Relaxed point defects in BiMgO3 (R3)

Each is one defect in a periodic cell, named by the atoms that it adds and removes. Nearby atoms may have rearranged, and its site needn't be the most stable one. Unless it was free, the lattice is the bulk crystal's, which may come from another functional.

One O vacancy (Bi12Mg12O35), loosely relaxed in r2SCAN:
59
Lattice="5.542 -6.3994 -4.7386 -2.771 7.9992 -4.7386 5.542 6.3994 4.7386" pbc="T T T"
O 4.633 1.783 -6.58
O 4.463 -1.687 -6.497
O 1.663 3.117 -6.516
Bi 5.538 6.317 -5.743
Bi 2.803 1.602 -5.551
Bi 0.006 6.407 -5.531
Bi 0.025 3.196 -4.725
Bi 5.584 3.26 -4.732
Bi 2.915 7.931 -4.722
Bi 8.255 7.937 -4.701
O 6.05 7.76 -4.184
O 3.946 -3.518 -4.135
O 6.037 -1.677 -4.052
O 3.772 0.392 -4.075
O 1.248 1.365 -4.059
O 6.676 1.545 -4.05
O 3.37 3.05 -4.052
O 3.969 6.041 -4.094
O -1.558 6.158 -4.068
O 0.652 7.776 -4.052
O 0.961 5.126 -4.042
O 6.565 5.096 -3.98
O 6.587 -4.254 -3.884
Mg 0.079 9.467 -3.298
Mg 5.521 9.52 -3.207
Mg 5.534 0.078 -3.127
Mg 2.76 4.777 -3.149
Mg 8.327 4.785 -3.139
Mg 5.265 -3.183 -2.662
Mg 5.525 6.323 -2.672
Mg 2.788 1.605 -2.576
Mg -0.008 6.372 -2.565
Mg 8.306 1.647 -2.52
O 4.644 -1.451 -1.759
O 7.162 0.082 -1.778
O 7.549 6.295 -1.756
O 4.615 8.129 -1.836
O 1.688 9.561 -1.781
O 4.799 11.095 -1.776
O 1.747 -0.002 -1.708
O 4.701 1.512 -1.718
O 1.896 3.372 -1.741
O 7.423 3.39 -1.709
O 4.418 4.724 -1.726
O 1.942 6.304 -1.701
Bi 0.03 3.193 -0.785
Bi 5.529 3.194 -0.777
Bi 2.781 8.023 -0.811
Bi 2.75 4.811 0.028
Bi 8.301 4.794 0.013
O 6.516 2 0.703
O 6.104 4.689 0.661
O 3.69 6.801 0.713
O 3.347 9.462 0.675
O 3.986 3.001 0.765
Mg 5.565 6.42 1.607
Mg 5.602 3.252 2.189
O 4.796 7.907 2.97
O 4.868 5.062 3.064

One O vacancy (Bi12Mg12O35, charge +2), loosely relaxed in r2SCAN:
59
Lattice="5.542 -6.3994 -4.7386 -2.771 7.9992 -4.7386 5.542 6.3994 4.7386" pbc="T T T"
Bi 2.802 1.6 -9.435
O 4.493 -1.69 -6.609
O 1.655 3.198 -6.596
O 4.602 1.786 -6.527
O 4.832 4.702 -6.508
Bi 2.735 1.649 -5.567
Bi -0.006 6.421 -5.563
Bi 5.58 6.417 -5.512
Bi 2.822 -1.588 -4.766
Bi 5.575 3.187 -4.74
Bi -0.035 3.265 -4.683
Bi 2.761 7.978 -4.718
O 6.428 -4.342 -4.054
O 3.648 0.331 -4.087
O 6.749 1.283 -4.081
O 1.194 1.439 -4.075
O 3.372 3.07 -4.112
O 1.009 5.215 -4.086
O -1.551 6.113 -4.104
O 4.014 6.16 -4.058
O 0.525 7.898 -4.088
O 5.713 -1.846 -4.045
O 6.519 5.184 -4.025
O 6.148 7.877 -4.021
Mg 5.476 -0.009 -3.171
Mg 2.785 4.81 -3.175
Mg 8.314 4.763 -3.199
Mg 0.017 9.639 -3.183
Mg 5.397 9.434 -3.014
Mg 2.792 1.593 -2.595
Mg 8.272 1.57 -2.573
Mg 0.001 6.427 -2.611
Mg 5.518 6.345 -2.533
Mg 5.683 -3.164 -2.43
O 7.215 -0.109 -1.766
O 1.671 -0.029 -1.773
O 4.756 1.497 -1.778
O 1.97 3.357 -1.828
O 7.41 3.369 -1.802
O 1.982 6.258 -1.757
O 1.705 9.518 -1.793
O 4.795 11.096 -1.821
O 4.653 -1.414 -1.738
O 4.647 8.106 -1.711
O 4.395 4.764 -1.642
O 7.574 6.178 -1.632
Bi 0.141 3.256 -0.929
Bi 5.575 3.187 -0.812
Bi 2.751 7.971 -0.81
Bi 2.825 4.84 0.063
O 6.242 4.708 0.626
O 6.567 1.98 0.656
O 4.049 3.053 0.693
O 3.779 6.725 0.694
O 3.315 9.409 0.667
Mg 5.591 6.393 1.558
Mg 5.581 3.221 2.173
O 4.688 5.01 2.998
O 4.668 7.964 3.11

One O vacancy (Bi12Mg12O35, charge -2), loosely relaxed in r2SCAN:
59
Lattice="5.542 -6.3994 -4.7386 -2.771 7.9992 -4.7386 5.542 6.3994 4.7386" pbc="T T T"
O 1.737 3.161 -6.554
O 4.452 -1.698 -6.486
O 4.682 1.783 -6.505
Bi 5.557 6.241 -5.702
Bi 2.821 1.647 -5.552
Bi 0.004 6.385 -5.488
Bi 2.778 -1.57 -4.722
Bi 8.254 7.977 -4.727
Bi 5.689 3.201 -4.541
O 3.937 -3.532 -4.16
O 6.066 7.784 -4.236
O 3.79 0.4 -4.082
O 1.268 1.281 -4.073
O 6.764 1.39 -4.086
O 3.281 3.089 -4.09
O 0.927 5.128 -4.065
O 5.999 -1.701 -4.046
O 3.937 6.128 -3.978
O -1.571 6.21 -4.03
O 0.682 7.794 -3.985
O 6.58 -4.269 -3.874
O 6.589 5.185 -3.948
Mg 5.557 0.071 -3.16
Mg 0.064 9.511 -3.231
Mg 5.55 9.505 -3.177
Mg 2.709 4.772 -3.126
Mg 8.359 4.795 -3.143
Mg 5.264 -3.178 -2.695
Mg 8.31 1.608 -2.684
Mg 2.783 1.583 -2.602
Mg 5.569 6.378 -2.625
Mg 0.005 6.338 -2.528
O 4.62 -1.471 -1.784
O 7.195 0.036 -1.822
O 4.725 1.539 -1.819
O 1.893 3.265 -1.762
O 4.945 8.148 -1.77
O 1.772 -0.034 -1.707
O 7.392 3.363 -1.726
O 4.435 4.733 -1.709
O 1.862 6.012 -1.673
O 7.603 6.288 -1.736
O 1.254 10.033 -1.659
O 4.747 11.094 -1.743
Bi 2.764 8.049 -1.067
Bi 0.056 3.185 -0.79
Bi 5.511 3.175 -0.763
Bi 5.697 -0.067 -0.059
Bi 2.744 4.917 0.032
Bi 5.493 9.47 0.014
O 3.78 6.829 0.593
O 3.991 2.967 0.669
O 6.122 4.661 0.678
O 3.32 9.501 0.658
O 6.486 1.943 0.781
Mg 5.546 6.401 1.564
Mg 5.513 3.279 2.209
O 4.8 7.914 2.926
O 4.836 5.086 3.036

One O vacancy (Bi12Mg12O35, charge -1, atomic moments summing to 0.9 μB), loosely relaxed in r2SCAN:
59
Lattice="5.542 -6.3994 -4.7386 -2.771 7.9992 -4.7386 5.542 6.3994 4.7386" pbc="T T T"
O 1.484 3.539 -6.68
O 4.428 -1.524 -6.556
O 4.818 4.701 -6.486
O 4.927 1.821 -6.449
Bi 2.738 1.643 -5.784
Bi -0.041 6.411 -5.555
Bi 5.595 6.396 -5.489
Bi 2.813 -1.571 -4.754
Bi 5.548 -6.342 -4.718
Bi 5.517 3.11 -4.714
Bi 0.092 3.25 -4.735
Bi 2.764 7.975 -4.728
O 3.655 0.326 -4.103
O 6.766 1.255 -4.073
O 3.357 3.082 -4.129
O 0.556 7.907 -4.124
O 6.456 -4.398 -3.98
O 5.901 -1.798 -4.018
O 1.148 1.45 -4.013
O 1.028 5.248 -4.048
O 6.554 5.208 -4.044
O -1.541 6.179 -4.042
O 4.019 6.157 -4.042
O 6.132 7.894 -3.99
Mg 5.455 -0.02 -3.183
Mg 2.816 4.785 -3.164
Mg 8.321 4.757 -3.153
Mg 0.035 9.603 -3.133
Mg 5.384 9.514 -3.008
Mg 2.764 1.614 -2.705
Mg 8.278 1.499 -2.577
Mg 0.05 6.467 -2.576
Mg 5.666 -3.122 -2.459
Mg 5.551 6.308 -2.511
O 7.219 -0.14 -1.753
O 1.671 -0.024 -1.776
O 4.757 1.497 -1.798
O 7.416 3.218 -1.814
O 1.987 3.383 -1.799
O 2.029 6.276 -1.751
O 1.802 9.557 -1.79
O 4.639 11.18 -1.806
O 4.633 -1.38 -1.728
O 4.416 4.739 -1.683
O 4.677 8.108 -1.721
O 7.421 5.912 -1.604
Bi 0.066 3.237 -0.957
Bi 5.586 3.192 -0.821
Bi 2.788 8.002 -0.788
Bi 2.765 4.797 0.052
O 6.556 1.979 0.66
O 4.03 2.992 0.665
O 6.183 4.688 0.65
O 3.759 6.711 0.661
O 3.381 9.396 0.715
Mg 5.549 6.42 1.573
Mg 5.537 3.243 2.149
O 4.649 4.964 2.955
O 4.609 7.756 3.074

One O vacancy (Bi12Mg12O35, charge +1, atomic moments summing to 0.9 μB), loosely relaxed in r2SCAN:
59
Lattice="5.542 -6.3994 -4.7386 -2.771 7.9992 -4.7386 5.542 6.3994 4.7386" pbc="T T T"
O 4.375 -1.519 -6.571
O 1.656 3.207 -6.606
O 4.605 1.794 -6.509
O 4.839 4.701 -6.495
Bi 2.723 1.648 -5.565
Bi -0.01 6.419 -5.562
Bi 5.598 6.413 -5.507
Bi 2.87 -1.558 -4.784
Bi 5.571 -6.347 -4.711
Bi 5.577 3.193 -4.732
Bi -0.044 3.264 -4.696
Bi 2.762 7.981 -4.721
O 3.66 0.355 -4.078
O 6.75 1.295 -4.068
O 3.368 3.081 -4.127
O 0.995 5.201 -4.066
O -1.552 6.115 -4.14
O 4.012 6.162 -4.06
O 0.529 7.89 -4.078
O 6.46 -4.362 -4.028
O 5.795 -1.815 -4.035
O 1.191 1.459 -4.05
O 6.52 5.182 -4.011
O 6.137 7.878 -4.015
Mg 5.493 -0.015 -3.167
Mg 2.786 4.809 -3.162
Mg 8.319 4.785 -3.186
Mg 0.004 9.627 -3.181
Mg 5.4 9.442 -3.018
Mg 8.284 1.539 -2.568
Mg 2.801 1.612 -2.582
Mg -0.024 6.438 -2.604
Mg 5.707 -3.161 -2.477
Mg 5.518 6.353 -2.529
O 7.215 -0.116 -1.754
O 1.684 -0.025 -1.774
O 4.776 1.505 -1.777
O 2.044 3.381 -1.792
O 7.435 3.363 -1.785
O 1.967 6.259 -1.757
O 1.711 9.506 -1.779
O 4.798 11.095 -1.835
O 4.642 -1.422 -1.74
O 4.418 4.768 -1.662
O 4.642 8.112 -1.72
O 7.517 6.218 -1.623
Bi 0.097 3.241 -1
Bi 5.589 3.217 -0.811
Bi 2.757 7.951 -0.799
Bi 2.783 4.783 0.051
O 6.247 4.704 0.632
O 6.571 1.975 0.654
O 4.053 3.015 0.681
O 3.759 6.709 0.66
O 3.323 9.408 0.686
Mg 5.56 6.391 1.569
Mg 5.576 3.211 2.165
O 4.679 4.946 2.978
O 4.637 7.758 3.061

One Mg vacancy (Bi16Mg15O48), relaxed in r2SCAN:
79
Lattice="5.542 9.599 0 0 -19.1981 0 0 6.3994 -9.4771" pbc="T T T"
Bi 0 -12.799 -9.378
Bi 2.733 -7.902 -9.413
Bi 2.874 1.584 -9.413
Bi 5.476 6.318 -9.413
O 0.581 -8.228 -8.892
O 1.293 -4.982 -8.892
O 3.668 3.611 -8.892
O 1.019 -10.86 -8.805
O 3.777 -5.977 -8.808
O 3.353 -3.287 -8.805
O 0.938 -1.261 -8.778
O 4.019 -0.282 -8.808
O 0.623 1.443 -8.778
O 1.17 4.548 -8.805
O 3.288 6.26 -8.808
O 3.981 9.417 -8.778
Mg 2.751 -1.586 -7.899
Mg 2.793 8.01 -7.899
Mg 5.541 12.774 -7.899
Mg 0.026 -9.582 -7.365
Mg 2.743 -4.786 -7.365
Mg 2.773 4.768 -7.365
Mg 0 0 -7.313
O 1.763 -6.466 -6.482
O 4.779 -4.906 -6.482
O 4.446 -1.685 -6.482
O 1.975 -0.122 -6.452
O 4.603 1.706 -6.482
O 4.718 4.76 -6.482
O 1.86 6.592 -6.482
O 4.448 7.95 -6.452
O 4.661 11.371 -6.452
O 1.985 -9.673 -6.441
O 1.843 -3.043 -6.441
O 1.714 3.118 -6.441
Bi 0 -12.799 -5.54
Bi 2.816 -8.003 -5.505
Bi 2.745 1.563 -5.505
Bi 5.523 6.44 -5.505
Bi 0 -6.399 -5.239
Bi 0.004 -15.929 -4.659
Bi 2.709 -11.23 -4.659
Bi 2.829 -1.638 -4.659
O 0.999 -7.983 -4.217
O 0.872 -4.742 -4.217
O 3.671 3.126 -4.217
O 1.048 -13.982 -4.074
O 0.5 -11.299 -4.074
O 3.993 -3.516 -4.074
O 3.67 -9.226 -4.01
O 3.346 -6.587 -4.021
O 0.614 -1.808 -4.01
O 3.707 0.395 -4.021
O 1.259 1.435 -4.01
O 4.031 6.191 -4.021
Mg 2.707 -4.87 -3.138
Mg 0 0 -3.127
Mg 5.512 0.091 -3.138
Mg 2.864 4.78 -3.138
Mg 0 -12.799 -2.531
Mg 2.816 -7.948 -2.467
Mg 2.793 1.535 -2.467
Mg 5.475 6.413 -2.467
O 1.691 -9.605 -1.85
O 1.93 -3.332 -1.85
O 1.921 3.338 -1.85
O 2.031 -12.866 -1.794
O 4.799 -8.097 -1.769
O 4.469 -4.925 -1.794
O 4.585 -1.408 -1.794
O 1.672 -0.108 -1.769
O 4.612 8.205 -1.769
O 1.875 -6.249 -1.708
O 4.735 1.5 -1.708
O 4.474 4.748 -1.708
Bi 0.068 -16.021 -0.832
Bi 2.757 -11.129 -0.832
Bi 0 -6.399 -0.774
Bi 2.717 -1.647 -0.832
